Relaxed crystal structures

TaNbC (P3m1), relaxed in r2SCAN:
{"group": "P3m1", "cell": {"a": 3.121, "c": 4.964}, "sites": [["C", "1a", 0, 0, 0], ["Nb", "1b", "1/3", "2/3", 0.2551], ["Ta", "1c", "2/3", "1/3", 0.7512]]}

HfNbC (P3m1), relaxed in r2SCAN:
{"group": "P3m1", "cell": {"a": 3.19, "c": 5.137}, "sites": [["C", "1a", 0, 0, 0], ["Nb", "1b", "1/3", "2/3", 0.2373], ["Hf", "1c", "2/3", "1/3", 0.7419]]}

Nb4ZnC2 (P63/mmc), relaxed in r2SCAN:
{"group": "P6_3/mmc", "cell": {"a": 3.137, "c": 23.625}, "sites": [["Nb", "4f", "2/3", "1/3", 0.0537], ["C", "4e", 0, 0, 0.1058], ["Nb", "4f", "1/3", "2/3", 0.1571], ["Zn", "2d", "2/3", "1/3", 0.25]]}

Nb4CuC2 (P63/mmc), relaxed in r2SCAN:
{"group": "P6_3/mmc", "cell": {"a": 3.133, "c": 23.106}, "sites": [["Nb", "4f", "2/3", "1/3", 0.0546], ["C", "4e", 0, 0, 0.108], ["Nb", "4f", "1/3", "2/3", 0.1611], ["Cu", "2d", "2/3", "1/3", 0.25]]}

MgNb4C2 (P63/mmc), relaxed in r2SCAN:
{"group": "P6_3/mmc", "cell": {"a": 3.136, "c": 24.981}, "sites": [["Nb", "4f", "2/3", "1/3", 0.0509], ["C", "4e", 0, 0, 0.1004], ["Nb", "4f", "1/3", "2/3", 0.149], ["Mg", "2d", "2/3", "1/3", 0.25]]}

TaNbC (P-3m1), relaxed in r2SCAN:
{"group": "P-3m1", "cell": {"a": 3.122, "c": 9.927}, "sites": [["Ta", "2d", "2/3", "1/3", 0.1231], ["C", "2c", 0, 0, 0.2476], ["Nb", "2d", "1/3", "2/3", 0.3748]]}

TaNbC (Pnma), relaxed in r2SCAN:
{"group": "Pnma", "cell": {"a": 10.94, "b": 3.081, "c": 4.953}, "sites": [["C", "4c", 0.1224, 0.25, -0.0076], ["Nb", "4c", 0.2961, 0.25, 0.2354], ["Ta", "4c", 0.9547, 0.25, 0.7506]]}

TaNbC (Pca21), relaxed in r2SCAN:
{"group": "Pca2_1", "cell": {"a": 6.25, "b": 4.938, "c": 5.408}, "sites": [["Ta", "4a", 0.8708, -0.0051, 0.083], ["Nb", "4a", 0.8713, 0.505, 0.4283], ["C", "4a", 0.1291, 0.7526, 0.2555]]}

TaNbC (Pnma), relaxed in r2SCAN:
{"group": "Pnma", "cell": {"a": 21.788, "b": 3.096, "c": 4.958}, "sites": [["C", "4c", 0.0633, 0.25, -0.0048], ["C", "4c", 0.3139, 0.25, 0.4871], ["Nb", "4c", 0.9782, 0.25, 0.7502], ["Nb", "4c", 0.2274, 0.25, 0.7313], ["Ta", "4c", 0.147, 0.25, 0.2431], ["Ta", "4c", 0.3967, 0.25, 0.2409]]}

TaNbC (Pmc21), relaxed in r2SCAN:
{"group": "Pmc2_1", "cell": {"a": 3.082, "b": 4.956, "c": 10.941}, "sites": [["C", "2a", 0, 0.7434, 0.1224], ["C", "2b", 0.5, 0.7623, 0.8752], ["Ta", "2a", 0, 0.9853, 0.295], ["Ta", "2b", 0.5, 0.9983, 0.0445], ["Nb", "2b", 0.5, 0.5147, 0.7027], ["Nb", "2a", 0, 0.5022, 0.9529]]}
